Relaxed structures from a DFT study of C on N's site next to a vacancy of N in AlN (P63mc)

They can include metastable forms, forms that only their symmetry keeps from distorting, and reference structures, such as a clean host or a free molecule. Many lattices were held, and may come from another functional. Learned potentials proposed many of the starting structures, and made any amorphous part.

A supercell with the defect (80 Al, 1 C and 78 N atoms, charge +2), relaxed in r2SCAN:
159
Lattice="-12.4285 0 0 6.2142 -5.3817 9.9579 -1.5536 13.4542 0" pbc="T T T"
Al -9.318 1.784 0.003
Al -6.214 1.795 0.017
Al -3.11 1.787 0.004
Al -7.763 4.482 0.001
Al -4.661 4.485 0.005
Al -7.765 9.867 0.001
Al -9.316 12.561 0.007
Al -6.214 12.557 0.003
N -10.855 4.436 1.845
N -9.277 7.182 1.845
N -10.877 -0.912 1.902
N -7.754 -0.892 1.91
N -4.661 -0.898 1.909
N -1.566 -0.894 1.887
N -9.312 1.764 1.905
N -6.211 1.797 1.923
N -3.112 1.779 1.907
N 0.001 1.791 1.897
N -7.763 4.485 1.911
N -4.655 4.49 1.916
N -1.545 4.475 1.891
N -6.204 7.192 1.883
N -3.101 7.182 1.889
N -10.866 9.864 1.892
N -7.771 9.863 1.898
N -4.653 9.866 1.893
N -1.56 9.867 1.89
Al -10.878 0.889 2.49
Al -7.753 0.894 2.51
Al -4.667 0.888 2.506
Al -1.553 0.894 2.486
Al -9.295 3.536 2.488
Al -3.129 3.544 2.491
Al -6.213 3.582 2.511
Al 0.017 3.573 2.501
Al -7.72 6.284 2.487
Al -4.701 6.285 2.49
Al -9.306 8.961 2.503
Al -6.213 8.982 2.487
Al -3.119 8.98 2.506
Al -10.85 11.702 2.491
Al -7.76 11.653 2.491
Al -4.664 11.66 2.487
Al -1.584 11.706 2.488
Al -10.561 6.094 2.563
Al -1.86 6.094 2.639
Al 0.002 9.338 2.642
N -9.328 -1.804 4.383
N -6.21 -1.792 4.388
N -3.106 -1.795 4.384
N -0.01 -1.791 4.382
N -7.759 0.894 4.43
N -4.667 0.905 4.428
N -1.557 0.889 4.382
N 1.55 0.884 4.385
N -9.327 3.569 4.38
N -6.217 3.586 4.429
N -3.101 3.598 4.383
N -0.019 3.556 4.387
N -7.756 6.295 4.378
N -4.665 6.292 4.381
N -1.609 6.287 4.422
C 1.503 6.306 4.362
N -9.31 9.002 4.388
N -6.212 8.974 4.385
N -3.115 8.976 4.396
N -0.036 9.016 4.423
Al -7.767 -0.917 4.971
Al -4.657 -0.91 4.968
Al -1.562 -0.895 4.98
Al 1.549 -0.902 4.983
Al -9.337 1.789 4.971
Al -6.216 1.796 5.013
Al -3.091 1.799 4.967
Al -0.004 1.775 4.978
Al -7.795 4.503 4.964
Al -4.653 4.501 4.97
Al -1.54 4.463 5.013
Al 1.527 4.467 4.984
Al -9.322 7.208 4.985
Al -6.22 7.187 4.986
Al -3.15 7.205 5.026
Al -0.035 7.197 5
Al -7.758 9.873 4.982
Al -4.672 9.872 4.984
Al -1.6 9.897 5.028
Al 1.576 9.869 5.018
N -6.213 -3.593 6.88
N -3.107 -3.597 6.88
N -0.011 -3.578 6.904
N 3.099 -3.594 6.897
N -7.777 -0.928 6.867
N -4.652 -0.925 6.867
N -1.553 -0.9 6.877
N 1.552 -0.901 6.883
N -3.081 1.805 6.863
N 0.001 1.793 6.876
N 3.084 1.798 6.868
N -7.792 4.505 6.863
N -4.643 4.508 6.865
N -1.551 4.491 6.891
N 1.546 4.477 6.888
N -9.322 7.189 6.889
N -6.216 7.175 6.884
N -3.114 7.185 6.903
N -0.034 7.195 6.898
N -6.213 1.794 7.033
Al -7.851 0.845 7.402
Al -4.574 0.847 7.398
Al -6.219 3.689 7.398
Al 1.538 6.287 7.442
Al -6.214 -1.81 7.46
Al -3.092 -1.814 7.466
Al -0.002 -1.788 7.486
Al 3.093 -1.808 7.48
Al -1.536 0.891 7.462
Al 1.539 0.893 7.468
Al -3.1 3.597 7.465
Al 0.001 3.586 7.475
Al 3.094 3.594 7.463
Al -7.781 6.298 7.469
Al -4.662 6.296 7.483
Al -1.56 6.285 7.491
Al -6.216 8.968 7.473
Al -3.111 8.975 7.494
Al -0.013 8.972 7.493
Al 3.107 8.971 7.48
Al -6.207 1.792 9.238
N -4.629 0.879 9.329
N 4.642 0.881 9.335
N -6.213 3.616 9.333
N -4.66 -4.486 9.373
N -1.549 -4.485 9.385
N 1.549 -4.481 9.387
N 4.66 -4.48 9.375
N -6.215 -1.794 9.359
N -3.094 -1.804 9.362
N 0.005 -1.792 9.384
N 3.109 -1.793 9.382
N -1.543 0.89 9.357
N 1.56 0.896 9.371
N -3.111 3.589 9.36
N -0.001 3.587 9.37
N 3.113 3.585 9.368
N -7.769 6.277 9.371
N -4.661 6.277 9.382
N -1.558 6.277 9.384
N 1.547 6.28 9.357
Al -4.652 -0.922 9.92
Al 4.668 -0.907 9.94
Al -3.085 1.799 9.921
Al 0.003 1.798 9.943
Al 3.106 1.799 9.937
Al -4.652 4.485 9.943
Al 1.55 4.492 9.947
Al 4.653 4.489 9.939
Al 3.096 7.176 9.943
Al -6.214 -3.593 9.956
Al -6.218 7.176 9.956
